Relaxed structures from a DFT study of N on O's site in amorphous InGaZnO4 (cooled at 270 K/ps)

They can include metastable forms and reference structures, such as a clean host or a free molecule. Learned potentials proposed many of the starting structures, and made any amorphous part.

A periodic cell (Ga24In24NO95Zn24, charge +1), relaxed in r2SCAN:
168
Lattice="13.0612 0 0 0 13.0612 0 0 0 13.0612" pbc="T T T"
In 2.169 12.245 0.017
Ga 1.323 2.626 0.187
O 2.215 4.307 0.163
O 10.627 12.999 0.16
O 9.548 6.017 0.346
O 12.621 1.878 0.357
O 10.656 10.118 0.467
Ga 11.752 11.534 0.5
Ga 6.64 3.895 0.587
In 7.607 7.002 0.574
O 3.486 10.788 0.599
O 8.473 8.898 0.879
In 11.491 6.26 1.044
O 5.72 8.307 1.101
O 7.727 12.124 1.175
In 6.794 10.198 1.327
Ga 11.465 0.955 1.485
O 5.235 4.049 1.765
O 11.829 8.101 1.812
O 7.997 3.766 1.874
In 5.725 0.074 1.959
O 1.676 2.725 2.097
O 12.192 12.37 2.121
O 2.227 12.683 2.068
In 3.225 4.436 2.16
O 11.487 4.675 2.294
In 10.002 9.246 2.297
O 3.412 8.436 2.483
O 5.38 11.169 2.536
Zn 9.8 3.724 2.623
O 6.957 6.64 2.631
O 4.365 1.472 2.67
O 1.502 5.498 2.74
In 3.353 10.565 2.695
Ga 2.58 1.287 2.787
Ga 5.151 7.597 2.757
O 1.135 10.192 2.782
N 10.732 1.886 2.917
Zn 8.432 12.306 2.903
Zn 6.723 4.764 3.026
Ga 12.923 8.929 3.027
In 0.152 3.958 3.14
O 8.222 10.265 3.293
O 12.185 2.003 3.426
O 4.237 6.12 3.444
In 0.741 12.101 3.457
O 7.022 0.528 3.561
In 2.322 7.107 3.868
O 9.5 7.856 3.86
Zn 7.66 8.007 3.91
O 11.452 9.804 3.875
Zn 4.905 2.569 4.192
O 5.856 8.592 4.185
O 1.61 0.907 4.342
O 3.283 3.648 4.339
O 0.411 7.755 4.281
O 9.432 12.498 4.511
O 2.971 11.451 4.622
O 9.602 3.713 4.719
O 6.203 4.021 4.723
Zn 11.054 11.53 4.735
In 9.659 1.508 4.763
Ga 10.455 8.653 5.195
O 12.635 12.567 5.163
Ga 6.531 0.587 5.346
Ga 12.996 1.544 5.285
O 0.081 3.575 5.256
In 4.608 5.292 5.399
In 8.061 10.827 5.364
O 4.795 1.147 5.554
Zn 7.915 3.799 5.671
O 2.501 5.911 5.739
O 2.805 8.505 5.685
Zn 11.169 3.841 5.928
In 2.975 0.209 5.985
O 7.91 1.73 5.956
Ga 5.639 8.618 6.018
Ga 3.05 10.264 6.049
O 9.975 10.273 5.98
In 2.068 3.818 6.102
Zn 12.982 8.033 6.078
O 11.274 1.745 6.177
O 11.184 7.371 6.191
O 6.795 12.11 6.322
O 7.456 9.021 6.37
O 5.445 6.877 6.53
O 1.496 1.652 6.728
O 4.75 10.069 6.742
Zn 0.045 11.698 6.847
Ga 2.541 7.238 7.035
O 1.967 11.49 7.026
O 4.132 4.104 7.125
O 12.424 9.857 7.083
O 7.71 4.508 7.429
O 10.7 4.647 7.611
O 0.832 7.436 7.65
Zn 10.621 10.829 7.796
Zn 5.587 11.501 7.763
Zn 7.947 1.349 7.927
Zn 5.954 3.89 7.88
Zn 10.801 6.647 7.886
O 4.018 12.839 7.994
O 1.402 4.119 8.134
Ga 8.083 8.693 8.105
O 11.852 12.346 8.169
In 10.953 1.217 8.296
O 6.21 2.024 8.281
O 9.157 12.984 8.347
O 3.527 6.795 8.512
Zn 5.543 6.768 8.497
O 9.052 7.199 8.462
Ga 1.263 2.15 8.56
Ga 9.113 4.329 8.594
Zn 12.526 4.475 8.739
In 0.472 9.224 8.685
O 9.08 10.112 8.685
Ga 4.651 1.334 8.793
O 12.513 2.543 8.763
O 9.306 2.505 8.952
O 2.559 9.478 8.996
In 3.257 4.67 9.093
O 6.498 8.375 9.082
In 2.468 11.652 9.134
O 3.179 2.451 9.301
O 1.395 0.515 9.523
O 5.422 5.023 9.47
O 11.789 6.069 9.515
O 6.216 11.39 9.586
In 8.276 11.733 9.754
O 0.555 10.982 10.023
Zn 12.708 12.688 9.995
O 8.63 5.032 10.305
In 2.864 7.78 10.281
Zn 8.958 7.012 10.368
O 4.975 0.87 10.567
O 11.391 0.89 10.607
O 2.191 5.774 10.612
O 0.001 8.506 10.585
Zn 2.86 1.163 10.849
Zn 9.398 1.748 10.795
Zn 6.664 4.763 10.875
Ga 6.277 8.758 10.903
Ga 11.985 7.101 10.985
O 3.097 11.98 11.112
O 8.01 0.469 11.216
O 4.694 7.886 11.284
O 10.404 7.923 11.406
In 5.138 11.845 11.385
O 0.492 3.319 11.49
O 8.93 10.88 11.525
O 7.828 8.043 11.592
Ga 0.79 9.88 11.554
Ga 6.384 1.299 11.709
Ga 11.993 2.308 11.676
O 10.317 3.037 11.89
Ga 1.157 5.052 11.916
O 6.769 3.011 12.023
O 2.186 8.799 12.028
Zn 9.475 4.679 12.097
Ga 9.412 9.269 12.242
O 5.934 10.126 12.2
O 12.715 6.086 12.379
O 2.318 1.211 12.648
O 6.733 5.46 12.663
O 0.319 11.215 12.737
Zn 8.865 12.411 12.717
O 5.579 0.201 12.955
In 4.032 8.92 13.037

A periodic cell (Ga24In24NO95Zn24, charge +1), relaxed in HSE06:
168
Lattice="13.0612 0 0 0 13.0612 0 0 0 13.0612" pbc="T T T"
In 2.166 12.246 0.014
Ga 1.317 2.628 0.19
O 2.201 4.311 0.178
O 10.622 12.985 0.169
O 9.556 6.019 0.341
O 12.615 1.876 0.369
O 10.647 10.116 0.482
Ga 11.753 11.525 0.502
Ga 6.628 3.903 0.59
In 7.615 6.997 0.574
O 3.412 10.754 0.622
O 8.461 8.893 0.887
In 11.49 6.261 1.038
O 5.681 8.332 1.109
O 7.708 12.092 1.169
In 6.786 10.186 1.351
Ga 11.457 0.947 1.483
O 5.213 4.056 1.75
O 11.821 8.09 1.823
O 7.985 3.776 1.872
In 5.695 0.06 1.95
O 1.672 2.73 2.1
O 12.19 12.37 2.116
O 2.207 12.695 2.057
In 3.218 4.44 2.169
O 11.497 4.68 2.284
In 9.996 9.234 2.297
O 5.346 11.163 2.503
Zn 9.803 3.718 2.627
O 6.94 6.643 2.603
O 3.395 8.438 2.574
O 4.356 1.465 2.666
In 3.329 10.546 2.706
Ga 2.572 1.288 2.782
O 1.51 5.49 2.764
Ga 5.128 7.609 2.766
O 1.115 10.201 2.804
N 10.759 1.882 2.929
Zn 8.4 12.301 2.904
Zn 6.69 4.766 3.014
Ga 12.915 8.925 3.033
In 0.15 3.966 3.14
O 8.224 10.265 3.3
O 12.17 2.028 3.436
In 0.734 12.111 3.443
O 6.991 0.51 3.54
O 4.24 6.116 3.452
In 2.316 7.099 3.891
O 9.498 7.857 3.859
Zn 7.66 7.967 3.898
O 11.437 9.797 3.864
Zn 4.889 2.561 4.202
O 5.873 8.579 4.19
O 1.61 0.897 4.337
O 3.282 3.652 4.347
O 0.415 7.764 4.287
O 9.431 12.506 4.497
O 2.984 11.447 4.629
O 9.605 3.699 4.722
O 6.194 4.028 4.721
Zn 11.052 11.533 4.714
In 9.678 1.504 4.762
O 0.096 3.571 5.248
Ga 10.453 8.656 5.185
O 12.641 12.561 5.153
Ga 6.536 0.57 5.329
Ga 13.006 1.55 5.275
In 4.607 5.297 5.4
In 8.079 10.815 5.362
O 4.798 1.12 5.543
Zn 7.908 3.784 5.661
O 2.504 5.914 5.747
O 2.779 8.512 5.714
O 7.916 1.711 5.932
Zn 11.171 3.835 5.929
In 2.979 0.201 5.977
Ga 5.656 8.62 6.017
O 9.986 10.277 5.971
In 2.074 3.824 6.098
Zn 12.987 8.036 6.09
Ga 3.058 10.263 6.053
O 11.283 1.74 6.171
O 11.184 7.397 6.198
O 6.81 12.095 6.296
O 7.465 9.028 6.379
O 5.439 6.884 6.526
O 1.519 1.652 6.713
O 4.758 10.062 6.738
Zn 0.055 11.705 6.846
Ga 2.539 7.237 7.045
O 1.981 11.492 7.033
O 4.134 4.119 7.119
O 12.439 9.866 7.115
O 7.718 4.486 7.426
O 10.706 4.652 7.613
O 0.836 7.446 7.662
Zn 5.597 11.508 7.745
Zn 10.651 10.802 7.795
Zn 7.959 1.369 7.915
Zn 5.954 3.884 7.888
Zn 10.797 6.647 7.885
O 4.023 12.836 7.999
O 1.418 4.114 8.124
Ga 8.089 8.705 8.112
O 11.855 12.358 8.165
In 10.966 1.221 8.293
O 6.206 2.015 8.267
O 9.162 13.012 8.388
Ga 1.28 2.146 8.54
O 3.521 6.789 8.518
Zn 5.536 6.774 8.492
O 9.057 7.216 8.47
Ga 9.117 4.33 8.592
O 12.532 2.536 8.737
Zn 12.534 4.473 8.741
In 0.495 9.226 8.697
O 9.087 10.126 8.677
Ga 4.655 1.33 8.794
O 9.328 2.513 8.944
O 2.565 9.476 9.023
In 3.261 4.668 9.086
O 6.508 8.377 9.089
In 2.477 11.652 9.14
O 3.191 2.456 9.294
O 1.419 0.518 9.51
O 5.419 5.025 9.467
O 11.797 6.072 9.521
O 6.242 11.43 9.57
In 8.294 11.735 9.754
O 0.577 10.991 10.024
Zn 12.727 12.703 9.976
O 8.629 5.033 10.301
In 2.873 7.763 10.284
Zn 8.962 7.014 10.373
O 4.983 0.883 10.57
O 11.411 0.907 10.608
O 2.199 5.762 10.615
O 13.035 8.535 10.585
Zn 2.868 1.165 10.848
Zn 9.419 1.73 10.778
Zn 6.654 4.76 10.879
Ga 6.278 8.744 10.904
Ga 11.986 7.113 10.985
O 3.118 11.976 11.114
O 8.012 0.478 11.234
O 4.697 7.873 11.277
In 5.159 11.863 11.35
O 10.401 7.925 11.414
O 0.472 3.336 11.518
Ga 0.802 9.884 11.549
O 8.928 10.873 11.521
O 7.825 8.044 11.602
Ga 6.389 1.3 11.72
Ga 11.985 2.313 11.699
O 10.307 3.027 11.9
Ga 1.159 5.06 11.926
O 6.735 3.015 12.034
O 2.194 8.793 12.006
Zn 9.463 4.67 12.096
Ga 9.409 9.269 12.248
O 5.896 10.126 12.17
O 12.722 6.107 12.382
O 2.291 1.205 12.637
O 6.746 5.463 12.667
O 0.318 11.212 12.734
Zn 8.855 12.4 12.723
O 5.582 0.189 12.948
In 4.051 8.961 12.985

A periodic cell (Ga24In24NO95Zn24, net moment 1 μB), relaxed in r2SCAN:
168
Lattice="13.0612 0 0 0 13.0612 0 0 0 13.0612" pbc="T T T"
In 2.192 12.211 0.036
Ga 1.3 2.583 0.229
O 2.164 4.277 0.201
O 10.69 13.027 0.244
O 9.529 6.029 0.316
O 12.594 1.873 0.506
Ga 6.517 3.949 0.548
O 10.705 10.084 0.49
In 7.573 7.017 0.551
Ga 11.747 11.556 0.583
O 3.538 10.802 0.656
O 8.49 8.884 0.862
In 11.462 6.142 1.095
O 5.728 8.409 1.158
O 7.775 12.129 1.263
In 6.909 10.204 1.619
Ga 11.499 1.001 1.776
O 7.882 3.869 1.804
O 5.144 4.057 1.756
O 11.851 7.994 1.812
In 5.713 0.034 1.966
O 1.682 2.673 2.132
O 2.18 12.65 2.08
In 3.15 4.408 2.205
O 11.398 4.466 2.232
In 10.032 9.146 2.284
O 12.106 12.29 2.282
N 9.844 1.611 2.535
Zn 9.648 3.607 2.538
O 4.348 1.444 2.649
O 6.914 6.651 2.607
O 3.381 8.39 2.577
In 3.357 10.499 2.728
O 5.375 11.175 2.66
Zn 8.655 13.049 2.679
Ga 2.575 1.229 2.815
O 1.403 5.41 2.817
Ga 5.12 7.589 2.776
O 1.128 10.134 2.763
Zn 6.629 4.785 3.014
Ga 12.925 8.867 3.023
In 0.068 3.791 3.137
O 8.222 10.024 3.325
O 6.963 0.665 3.533
O 12.238 1.789 3.462
O 4.214 6.086 3.465
In 0.764 12.026 3.507
In 2.282 7.043 3.908
O 9.541 7.728 3.858
Zn 7.685 7.995 3.899
O 11.449 9.742 3.855
Zn 4.913 2.535 4.168
O 5.848 8.559 4.2
O 0.386 7.724 4.316
O 1.672 0.832 4.394
O 3.294 3.62 4.367
O 9.412 12.494 4.448
O 2.929 11.389 4.642
Zn 11.047 11.522 4.602
O 9.658 3.661 4.697
O 6.207 4.007 4.721
In 9.735 1.507 4.782
Ga 13 1.471 5.23
Ga 10.428 8.623 5.183
In 8.086 10.877 5.24
O 12.64 12.498 5.195
Ga 6.552 0.605 5.331
O 0.063 3.525 5.265
In 4.598 5.266 5.418
O 4.805 1.134 5.562
Zn 7.94 3.767 5.637
O 2.731 8.478 5.743
O 2.483 5.874 5.777
Zn 11.208 3.812 5.949
O 9.979 10.273 5.935
In 2.998 0.184 6.021
O 7.948 1.716 5.962
Ga 5.67 8.615 6.026
In 2.051 3.773 6.108
Zn 12.971 8.058 6.11
Ga 3.032 10.225 6.087
O 11.297 1.7 6.204
O 11.175 7.388 6.228
O 7.477 9.052 6.345
O 6.802 12.099 6.255
O 5.429 6.872 6.535
O 1.523 1.635 6.749
O 4.746 10.05 6.75
Zn 0.04 11.678 6.885
O 4.13 4.079 7.142
Ga 2.495 7.202 7.075
O 12.427 9.836 7.136
O 1.969 11.469 7.064
O 7.725 4.478 7.402
O 10.708 4.636 7.614
O 0.786 7.404 7.694
Zn 5.618 11.508 7.713
Zn 10.619 10.8 7.756
Zn 7.953 1.347 7.931
Zn 5.964 3.881 7.868
Zn 10.809 6.636 7.907
O 4.025 12.825 8.014
O 1.395 4.099 8.148
Ga 8.096 8.7 8.071
O 11.847 12.316 8.212
In 10.962 1.192 8.317
O 6.212 2.015 8.281
O 9.044 7.19 8.447
O 9.163 12.988 8.366
O 3.496 6.769 8.545
Zn 5.512 6.765 8.494
Ga 1.258 2.118 8.568
Ga 9.113 4.321 8.588
In 0.456 9.192 8.746
O 9.102 10.094 8.7
Ga 4.658 1.324 8.808
O 12.513 2.52 8.76
Zn 12.52 4.451 8.766
O 9.312 2.503 8.963
O 6.494 8.374 9.033
O 2.543 9.447 9.031
In 3.249 4.644 9.104
In 2.457 11.62 9.165
O 3.172 2.428 9.322
O 1.385 0.482 9.538
O 5.42 5.015 9.451
O 6.263 11.473 9.523
O 11.77 6.042 9.55
In 8.316 11.724 9.775
Zn 12.696 12.664 10.036
O 0.538 10.949 10.087
O 8.626 5.032 10.301
In 2.83 7.738 10.332
Zn 8.964 7.023 10.355
O 4.987 0.889 10.587
O 2.155 5.722 10.641
O 11.385 0.871 10.655
O 0.066 8.434 10.657
Zn 9.4 1.738 10.795
Ga 6.27 8.714 10.849
Zn 2.85 1.14 10.865
Zn 6.659 4.792 10.859
Ga 11.972 7.074 11.027
O 3.119 11.979 11.124
O 8.024 0.471 11.264
O 4.705 7.806 11.263
In 5.181 11.869 11.328
O 10.408 7.957 11.369
O 0.432 3.25 11.559
O 7.823 8.036 11.571
Ga 0.785 9.859 11.624
O 8.962 10.903 11.558
Ga 6.402 1.306 11.739
Ga 11.935 2.225 11.831
O 10.279 3.012 11.937
Ga 1.11 4.988 11.936
O 6.714 3.042 12.008
Zn 9.466 4.667 12.093
O 2.242 8.84 12.058
O 5.883 10.1 12.063
Ga 9.43 9.281 12.256
O 12.672 6.027 12.408
O 6.615 5.521 12.637
O 2.292 1.179 12.659
O 0.325 11.198 12.812
Zn 8.931 12.422 12.777
O 5.607 0.176 12.96
In 4.144 9.002 12.959

A periodic cell (Ga24In24NO95Zn24, net moment 1 μB), relaxed in HSE06:
168
Lattice="13.0612 0 0 0 13.0612 0 0 0 13.0612" pbc="T T T"
In 2.185 12.215 0.032
Ga 1.294 2.587 0.229
O 2.152 4.282 0.212
O 9.534 6.02 0.32
O 10.688 13.009 0.254
O 12.589 1.879 0.508
O 10.699 10.079 0.505
Ga 6.511 3.957 0.557
In 7.584 7.017 0.553
Ga 11.75 11.545 0.587
O 3.479 10.777 0.666
O 8.483 8.882 0.877
In 11.462 6.142 1.083
O 5.704 8.447 1.168
O 7.772 12.1 1.276
O 5.123 4.07 1.741
In 6.91 10.196 1.681
Ga 11.5 0.995 1.769
O 7.868 3.873 1.815
O 11.846 7.979 1.827
In 5.699 0.028 1.96
O 1.682 2.679 2.132
O 2.163 12.663 2.068
In 3.143 4.41 2.209
O 11.41 4.485 2.235
In 10.033 9.127 2.284
O 12.112 12.291 2.277
N 9.85 1.61 2.539
Zn 9.647 3.623 2.55
O 4.343 1.437 2.645
O 6.9 6.665 2.586
O 3.369 8.392 2.633
O 5.347 11.178 2.635
In 3.339 10.487 2.73
Zn 8.643 13.033 2.691
Ga 2.571 1.231 2.808
O 1.413 5.401 2.835
Ga 5.108 7.604 2.78
O 1.113 10.142 2.771
Zn 6.597 4.796 3.004
Ga 12.923 8.864 3.026
In 0.068 3.792 3.133
O 8.232 10.018 3.349
O 6.949 0.649 3.52
O 12.233 1.797 3.451
O 4.218 6.09 3.471
In 0.765 12.033 3.494
O 11.438 9.735 3.844
In 2.28 7.033 3.921
O 9.542 7.726 3.859
Zn 7.686 7.973 3.895
Zn 4.896 2.529 4.177
O 5.859 8.558 4.201
O 0.401 7.741 4.321
O 1.671 0.825 4.388
O 3.291 3.626 4.373
O 9.416 12.496 4.453
O 2.931 11.384 4.641
Zn 11.052 11.521 4.592
O 9.652 3.647 4.7
O 6.195 4.017 4.718
In 9.728 1.503 4.782
Ga 12.996 1.471 5.202
Ga 10.432 8.623 5.174
O 12.651 12.49 5.184
Ga 6.552 0.588 5.316
O 0.07 3.516 5.253
In 8.109 10.867 5.256
In 4.592 5.269 5.417
O 4.804 1.106 5.547
Zn 7.925 3.757 5.633
O 2.483 5.877 5.78
O 2.722 8.484 5.765
O 7.943 1.701 5.949
Zn 11.206 3.802 5.946
O 9.994 10.269 5.933
In 2.997 0.18 6.015
Ga 5.678 8.618 6.023
In 2.051 3.776 6.102
Zn 12.979 8.057 6.121
Ga 3.04 10.227 6.085
O 11.295 1.691 6.188
O 11.18 7.409 6.231
O 6.813 12.086 6.234
O 7.482 9.052 6.354
O 5.42 6.878 6.525
O 1.552 1.642 6.735
O 4.752 10.05 6.742
Zn 0.05 11.682 6.883
O 4.13 4.096 7.136
Ga 2.5 7.2 7.08
O 1.983 11.47 7.068
O 12.445 9.842 7.168
O 7.727 4.462 7.404
O 10.709 4.637 7.613
O 0.799 7.414 7.703
Zn 5.621 11.517 7.699
Zn 10.647 10.771 7.764
Zn 7.959 1.359 7.928
Zn 5.959 3.87 7.878
Zn 10.802 6.632 7.902
O 4.025 12.826 8.019
O 1.407 4.095 8.138
Ga 8.096 8.706 8.078
O 11.848 12.327 8.203
In 10.971 1.194 8.306
O 6.205 2.004 8.27
O 9.169 13.012 8.408
Ga 1.272 2.116 8.547
O 3.493 6.765 8.55
Zn 5.507 6.76 8.481
O 9.049 7.206 8.457
Ga 9.114 4.318 8.587
O 12.527 2.511 8.732
O 9.099 10.107 8.689
Ga 4.658 1.32 8.816
Zn 12.524 4.447 8.764
In 0.486 9.192 8.757
O 9.331 2.507 8.954
O 6.499 8.365 9.038
In 3.25 4.642 9.095
O 2.555 9.447 9.06
In 2.463 11.622 9.168
O 3.18 2.434 9.318
O 1.403 0.487 9.522
O 5.414 5.011 9.45
O 6.284 11.524 9.507
O 11.776 6.045 9.553
In 8.327 11.725 9.777
Zn 12.712 12.677 10.016
O 0.56 10.958 10.084
O 8.62 5.033 10.296
In 2.851 7.724 10.338
Zn 8.963 7.024 10.362
O 4.993 0.904 10.596
O 2.165 5.715 10.642
O 11.406 0.887 10.656
O 0.03 8.467 10.655
Zn 9.424 1.718 10.781
Ga 6.262 8.689 10.849
Zn 2.85 1.143 10.863
Zn 6.645 4.784 10.868
Ga 11.971 7.084 11.023
O 3.13 11.988 11.122
O 8.029 0.479 11.283
O 4.706 7.779 11.28
In 5.189 11.888 11.294
O 10.401 7.948 11.39
O 0.419 3.268 11.577
O 7.817 8.04 11.582
Ga 0.796 9.863 11.616
O 8.965 10.895 11.553
Ga 6.41 1.306 11.752
Ga 11.931 2.236 11.84
O 10.274 3.008 11.938
Ga 1.114 4.999 11.943
O 6.685 3.042 12.026
O 2.246 8.832 12.039
O 5.831 10.1 11.994
Zn 9.452 4.659 12.088
Ga 9.427 9.28 12.266
O 12.679 6.046 12.408
O 6.637 5.522 12.644
O 2.266 1.175 12.651
O 0.325 11.195 12.805
Zn 8.922 12.406 12.786
In 4.151 9.03 12.931
O 5.621 0.159 12.957

A periodic cell (Ga24In24NO95Zn24, charge -1), relaxed in r2SCAN:
168
Lattice="13.0612 0 0 0 13.0612 0 0 0 13.0612" pbc="T T T"
In 2.183 12.218 0.034
Ga 1.294 2.58 0.243
O 2.164 4.282 0.188
O 10.7 13.037 0.238
O 9.553 6.054 0.276
Ga 6.499 3.971 0.533
O 10.706 10.086 0.503
O 12.605 1.833 0.558
In 7.584 6.996 0.551
Ga 11.734 11.576 0.608
O 3.529 10.809 0.66
O 8.495 8.866 0.857
In 11.469 6.124 1.115
O 5.721 8.407 1.153
O 7.729 12.104 1.247
In 6.907 10.188 1.624
O 7.897 3.973 1.742
O 5.149 4.055 1.763
O 11.858 7.986 1.815
Ga 11.481 1.028 1.9
In 5.686 0.007 1.96
O 1.742 2.695 2.122
O 2.157 12.663 2.073
In 3.159 4.411 2.199
O 11.41 4.43 2.212
In 10.03 9.13 2.289
O 12.063 12.263 2.336
Zn 9.635 3.521 2.473
Zn 8.599 0.116 2.584
O 4.344 1.436 2.639
N 9.823 1.582 2.567
O 6.912 6.662 2.606
O 3.375 8.381 2.567
In 3.346 10.487 2.734
O 5.363 11.151 2.667
Ga 2.574 1.232 2.824
O 1.412 5.415 2.815
Ga 5.121 7.588 2.774
O 1.127 10.141 2.778
Zn 6.659 4.785 3.016
Ga 12.923 8.872 3.029
In 0.089 3.788 3.148
O 8.202 9.968 3.322
O 6.902 0.688 3.524
O 12.471 1.78 3.454
O 4.215 6.086 3.466
In 0.764 12.046 3.513
In 2.284 7.04 3.912
O 9.552 7.717 3.872
Zn 7.688 7.99 3.906
O 11.445 9.741 3.855
Zn 4.933 2.519 4.152
O 5.836 8.548 4.208
O 0.39 7.729 4.321
O 1.742 0.803 4.425
O 3.314 3.621 4.379
O 9.345 12.462 4.399
Zn 11.021 11.571 4.489
O 2.953 11.372 4.649
In 9.779 1.511 4.702
O 9.669 3.71 4.702
O 6.224 4.006 4.717
Ga 13.038 1.486 5.244
Ga 10.43 8.634 5.192
In 8.094 10.889 5.213
O 12.631 12.499 5.187
Ga 6.574 0.61 5.329
O 0.07 3.574 5.294
In 4.608 5.254 5.412
O 4.828 1.153 5.588
Zn 7.971 3.762 5.63
O 2.731 8.476 5.749
O 2.493 5.876 5.782
O 7.984 1.706 5.944
Zn 11.201 3.831 5.93
O 9.978 10.278 5.933
In 3.031 0.179 6.028
Ga 5.672 8.611 6.032
In 2.057 3.781 6.112
Zn 12.972 8.062 6.115
Ga 3.036 10.221 6.096
O 11.31 1.705 6.182
O 11.177 7.394 6.236
O 6.796 12.094 6.25
O 7.476 9.057 6.346
O 5.427 6.866 6.538
O 1.523 1.639 6.749
O 4.745 10.038 6.772
Zn 0.032 11.667 6.859
O 4.135 4.082 7.149
Ga 2.497 7.201 7.081
O 12.43 9.833 7.138
O 1.967 11.466 7.066
O 7.73 4.47 7.403
O 10.712 4.636 7.625
O 0.789 7.405 7.7
Zn 10.596 10.834 7.734
Zn 5.628 11.506 7.709
Zn 7.97 1.342 7.902
Zn 5.969 3.875 7.863
Zn 10.804 6.635 7.91
O 4.029 12.822 8.019
Ga 8.096 8.708 8.071
O 1.399 4.099 8.16
O 11.854 12.321 8.203
In 10.968 1.198 8.284
O 6.229 2.011 8.286
O 9.038 7.193 8.448
O 9.173 12.98 8.372
Zn 5.509 6.764 8.494
Ga 1.256 2.119 8.565
Ga 9.117 4.313 8.589
O 3.493 6.772 8.555
O 9.101 10.099 8.706
Ga 4.669 1.324 8.802
O 12.514 2.518 8.755
Zn 12.513 4.448 8.765
In 0.446 9.196 8.753
O 9.319 2.495 8.957
O 6.49 8.374 9.032
O 2.533 9.447 9.041
In 3.252 4.644 9.108
In 2.447 11.62 9.165
O 3.178 2.425 9.317
O 5.422 5.013 9.448
O 1.385 0.483 9.535
O 6.266 11.484 9.521
O 11.771 6.046 9.556
In 8.319 11.727 9.788
Zn 12.688 12.669 10.03
O 0.528 10.953 10.1
O 8.636 5.028 10.306
In 2.809 7.734 10.34
Zn 8.964 7.023 10.357
O 4.988 0.892 10.582
O 2.138 5.715 10.639
O 11.385 0.869 10.66
O 0.072 8.43 10.664
Zn 9.415 1.716 10.781
Zn 2.855 1.141 10.86
Zn 6.67 4.795 10.851
Ga 6.26 8.699 10.851
Ga 11.965 7.078 11.034
O 3.118 11.979 11.121
O 8.021 0.47 11.27
O 4.687 7.802 11.263
O 10.409 7.986 11.343
In 5.181 11.872 11.323
O 0.393 3.237 11.598
O 7.815 8.028 11.569
Ga 0.772 9.864 11.639
O 8.953 10.906 11.573
Ga 6.402 1.309 11.741
Ga 11.911 2.172 11.907
Ga 1.089 4.975 11.935
O 10.263 2.985 11.955
O 6.693 3.05 12
O 5.866 10.094 12.048
Zn 9.481 4.648 12.105
O 2.233 8.846 12.068
Ga 9.434 9.287 12.265
O 12.667 6.033 12.412
O 2.285 1.182 12.648
O 6.572 5.544 12.618
O 0.317 11.196 12.836
Zn 8.941 12.428 12.804
O 5.584 0.183 12.952
In 4.138 9.008 12.961
